Relaxed structures: Fm-3m SrF2(111) on I-4 InPS4(100)

7 cells of SrF2(111) on 2 of InPS4(100), with [2-31] along [011]; the film is strained by +4.4% and −3.2% in the plane and −0.2% along its normal. The learned potential PET-MAD placed the film on the substrate, for up to three pairs of terminations. DFT then relaxed up to 6 Å on each side of the interface, with the rest of the substrate held and the rest of the film rigid, and the same atoms of each slab alone.

The interface (84 F, 14 In, 14 P, 56 S and 42 Sr atoms), relaxed in r2SCAN+rVV10:
210
Lattice="5.6373 9.0581 0 -5.6373 9.0581 0 0 0 53.76" pbc="T T F"
S -1.844 7.943 6.866
S 3.793 7.943 6.866
S 1.341 5.667 7.02
S 1.341 14.725 7.02
P -3.051 6.724 8.023
P 2.586 6.724 8.023
In -0.456 8.206 8.868
In -0.456 17.264 8.868
S -1.564 5.721 9.179
S -1.564 14.779 9.179
S -3.822 7.907 9.577
S 1.815 7.907 9.577
S 1.068 3.353 9.68
S 1.068 12.412 9.68
S -1.405 10.263 9.94
S 4.233 10.263 9.94
P -0.011 2.244 11.021
In -2.82 4.534 11.023
In 2.818 4.534 11.023
P -0.01 11.303 11.021
S -4.306 10.203 12.096
S 1.331 10.203 12.096
S -1.091 3.345 12.376
S -1.091 12.403 12.376
S -1.728 7.874 12.498
S 3.909 7.874 12.498
S 1.47 5.713 12.755
S 1.47 14.771 12.755
In 0 0 13.846
P -2.819 6.794 13.846
P 2.819 6.794 13.846
In 0 9.058 13.846
S -1.47 5.713 14.937
S -1.47 14.771 14.937
S -3.909 7.874 15.195
S 1.728 7.874 15.195
S 1.091 3.345 15.316
S 1.091 12.403 15.316
S -1.349 10.242 15.574
S 4.289 10.242 15.574
P 0 2.264 16.665
In -2.819 4.529 16.665
In 2.819 4.529 16.665
P 0 11.323 16.665
S -4.289 10.242 17.756
S 1.349 10.242 17.756
S -1.091 3.345 18.013
S -1.091 12.403 18.013
S -1.728 7.874 18.135
S 3.909 7.874 18.135
S 1.47 5.713 18.393
S 1.47 14.771 18.393
In 0 0 19.483
P -2.819 6.794 19.483
P 2.819 6.794 19.483
In 0 9.058 19.483
S -1.47 5.713 20.574
S -1.47 14.771 20.574
S -3.904 7.891 20.831
S 1.734 7.89 20.831
S 1.069 3.446 20.982
S 1.09 12.467 21.015
S -1.326 10.242 21.219
S 4.302 10.247 21.213
P 0.007 2.286 22.303
P 0.017 11.313 22.337
In -2.805 4.579 22.368
In -2.795 13.614 22.352
S -4.206 10.295 23.334
S 1.417 10.252 23.395
S -1.08 3.337 23.691
S -1.765 7.903 23.707
S -1.076 12.385 23.701
S 3.863 7.918 23.788
S 1.562 5.759 24.154
S 1.561 14.823 24.21
In -5.161 8.304 24.497
In 0.446 8.252 24.571
P 3.077 6.699 25.325
P -2.549 6.776 25.303
S -1.263 5.73 26.291
S -1.346 14.608 26.279
S -3.679 8.12 26.421
S 1.855 7.883 26.524
F -0.07 8.939 28.55
F -4.095 10.205 28.642
F 0.783 5.023 28.655
F 4.026 7.673 28.732
F 3.195 11.502 28.656
F -0.798 12.771 28.678
F -3.27 6.315 28.824
Sr 3.19 5.462 29.439
Sr -0.033 2.877 29.477
Sr -0.838 6.75 29.451
Sr -4.875 8.038 29.528
Sr 2.401 9.358 29.495
Sr -1.651 10.636 29.469
Sr 1.581 13.204 29.492
F -1.646 4.566 30.313
F 1.543 7.186 30.281
F -2.457 8.484 30.308
F 4.778 9.779 30.334
F 0.744 11.016 30.313
F -3.272 12.341 30.291
F -0.077 14.912 30.319
F 0.02 2.903 31.944
F 3.217 5.489 31.924
F -0.794 6.783 31.93
F -1.602 10.668 31.937
F 1.621 13.242 31.944
F -4.821 8.073 31.964
F 2.427 9.368 31.95
Sr -1.62 4.61 32.778
Sr 1.596 7.192 32.77
Sr -2.423 8.489 32.78
Sr 4.821 9.789 32.792
Sr 0.79 11.074 32.785
Sr -3.234 12.374 32.773
Sr -0.019 14.954 32.781
F 0.772 5.022 33.604
F -3.254 6.316 33.604
F 3.994 7.61 33.604
F -0.033 8.904 33.604
F -4.06 10.198 33.604
F 3.188 11.492 33.604
F -0.838 12.786 33.604
F -1.599 4.627 35.265
F 1.623 7.215 35.265
F -2.404 8.509 35.265
F 4.844 9.803 35.265
F 0.817 11.097 35.265
F -3.209 12.391 35.265
F 0.012 14.979 35.265
Sr 0.795 5.041 36.098
Sr -3.232 6.335 36.098
Sr 4.016 7.629 36.098
Sr -0.01 8.923 36.098
Sr -4.037 10.217 36.098
Sr 3.211 11.511 36.098
Sr -0.816 12.805 36.098
F -0.033 2.865 36.93
F 3.188 5.453 36.93
F -0.838 6.747 36.93
F -4.865 8.041 36.93
F 2.383 9.335 36.93
F -1.643 10.629 36.93
F 1.578 13.217 36.93
F 0.817 5.058 38.591
F -3.209 6.352 38.591
F 4.038 7.646 38.591
F 0.012 8.94 38.591
F -4.015 10.234 38.591
F 3.233 11.528 38.591
F -0.793 12.822 38.591
Sr -0.01 2.884 39.424
Sr 3.211 5.472 39.424
Sr -0.816 6.766 39.424
Sr -4.842 8.06 39.424
Sr 2.406 9.354 39.424
Sr -1.621 10.648 39.424
Sr 1.6 13.236 39.424
F -1.643 4.59 40.256
F 1.578 7.178 40.256
F -2.449 8.472 40.256
F 4.799 9.767 40.256
F 0.772 11.06 40.256
F -3.254 12.354 40.256
F -0.033 14.943 40.256
F 0.012 2.902 41.917
F 3.233 5.49 41.917
F -0.793 6.784 41.917
F -4.82 8.078 41.917
F 2.428 9.372 41.917
F -1.599 10.666 41.917
F 1.623 13.254 41.917
Sr -1.616 4.61 42.752
Sr 1.605 7.199 42.752
Sr -2.421 8.492 42.752
Sr 4.827 9.787 42.752
Sr 0.8 11.081 42.752
Sr -3.227 12.374 42.752
Sr -0.005 14.963 42.752
F 0.772 5.023 43.589
F -3.254 6.317 43.589
F 3.994 7.611 43.589
F -0.033 8.905 43.589
F -4.06 10.199 43.589
F 3.188 11.493 43.589
F -0.838 12.787 43.589
F -1.584 4.64 45.222
F 1.638 7.228 45.222
F -2.389 8.522 45.222
F 4.859 9.816 45.222
F 0.833 11.11 45.222
F -3.194 12.404 45.222
F 0.027 14.992 45.222
Sr 0.811 5.055 46.058
Sr -3.216 6.349 46.058
Sr 4.032 7.643 46.058
Sr 0.006 8.937 46.058
Sr -4.021 10.231 46.058
Sr 3.227 11.525 46.058
Sr -0.8 12.819 46.058
F 0.009 2.891 46.87
F 3.23 5.479 46.87
F -0.797 6.773 46.87
F -4.823 8.067 46.87
F 2.425 9.361 46.87
F -1.602 10.655 46.87
F 1.619 13.243 46.87

The strained slab of Fm-3m SrF2(111) alone (84 F and 42 Sr atoms), relaxed in r2SCAN+rVV10:
126
Lattice="5.6373 9.0581 0 -5.6373 9.0581 0 0 0 32" pbc="T T F"
F 0.783 5.037 6.892
F -3.245 6.332 6.895
F 4.006 7.627 6.892
F -0.026 8.918 6.89
F -4.05 10.213 6.891
F 3.195 11.507 6.89
F -0.827 12.799 6.891
Sr -0.017 2.872 7.704
Sr 3.206 5.459 7.705
Sr -0.823 6.753 7.704
Sr -4.853 8.048 7.705
Sr 2.398 9.342 7.706
Sr -1.63 10.633 7.703
Sr 1.592 13.222 7.704
F -1.651 4.579 8.541
F 1.57 7.169 8.54
F -2.459 8.462 8.542
F 4.788 9.758 8.541
F 0.762 11.05 8.541
F -3.263 12.345 8.54
F -0.045 14.932 8.542
F 0.02 2.901 10.173
F 3.239 5.489 10.173
F -0.786 6.784 10.173
F -4.815 8.079 10.173
F 2.434 9.374 10.174
F -1.592 10.666 10.173
F 1.629 13.254 10.172
Sr -1.615 4.609 11.011
Sr 1.606 7.196 11.011
Sr -2.421 8.49 11.011
Sr 4.825 9.785 11.012
Sr 0.797 11.078 11.011
Sr -3.228 12.372 11.011
Sr -0.005 14.961 11.011
F 0.779 5.023 11.845
F -3.247 6.317 11.845
F 4.001 7.611 11.845
F -0.026 8.905 11.845
F -4.053 10.199 11.845
F 3.195 11.493 11.845
F -0.831 12.787 11.845
F -1.592 4.628 13.505
F 1.629 7.216 13.505
F -2.397 8.51 13.505
F 4.851 9.804 13.505
F 0.824 11.098 13.505
F -3.203 12.392 13.505
F 0.019 14.98 13.505
Sr 0.802 5.042 14.339
Sr -3.225 6.336 14.339
Sr 4.023 7.63 14.339
Sr -0.003 8.924 14.339
Sr -4.03 10.218 14.339
Sr 3.218 11.512 14.339
Sr -0.809 12.806 14.339
F -0.026 2.866 15.171
F 3.195 5.454 15.171
F -0.831 6.748 15.171
F -4.858 8.042 15.171
F 2.39 9.336 15.171
F -1.637 10.63 15.171
F 1.585 13.218 15.171
F 0.824 5.059 16.831
F -3.203 6.354 16.831
F 4.045 7.648 16.831
F 0.019 8.942 16.831
F -4.008 10.236 16.831
F 3.24 11.53 16.831
F -0.787 12.824 16.831
Sr -0.004 2.885 17.665
Sr 3.218 5.473 17.665
Sr -0.809 6.767 17.665
Sr -4.835 8.062 17.665
Sr 2.413 9.355 17.665
Sr -1.614 10.649 17.665
Sr 1.607 13.238 17.665
F -1.637 4.592 18.497
F 1.585 7.18 18.497
F -2.442 8.474 18.497
F 4.806 9.768 18.497
F 0.779 11.062 18.497
F -3.247 12.356 18.497
F -0.026 14.944 18.497
F 0.019 2.903 20.157
F 3.24 5.491 20.157
F -0.787 6.785 20.157
F -4.813 8.079 20.157
F 2.435 9.373 20.157
F -1.592 10.667 20.157
F 1.63 13.255 20.157
Sr -1.609 4.612 20.992
Sr 1.612 7.2 20.992
Sr -2.414 8.494 20.992
Sr 4.833 9.788 20.992
Sr 0.807 11.082 20.992
Sr -3.22 12.376 20.992
Sr 0.002 14.964 20.992
F 0.779 5.025 21.83
F -3.247 6.319 21.83
F 4.001 7.613 21.83
F -0.026 8.907 21.83
F -4.053 10.201 21.83
F 3.195 11.495 21.83
F -0.831 12.789 21.83
F -1.577 4.641 23.463
F 1.645 7.229 23.463
F -2.382 8.523 23.463
F 4.866 9.817 23.463
F 0.839 11.111 23.463
F -3.187 12.405 23.463
F 0.034 14.993 23.463
Sr 0.818 5.056 24.298
Sr -3.209 6.35 24.298
Sr 4.039 7.644 24.298
Sr 0.013 8.938 24.298
Sr -4.014 10.232 24.298
Sr 3.234 11.526 24.298
Sr -0.793 12.82 24.298
F 0.016 2.893 25.11
F 3.237 5.481 25.11
F -0.79 6.774 25.11
F -4.816 8.069 25.11
F 2.432 9.363 25.11
F -1.595 10.657 25.11
F 1.626 13.245 25.11
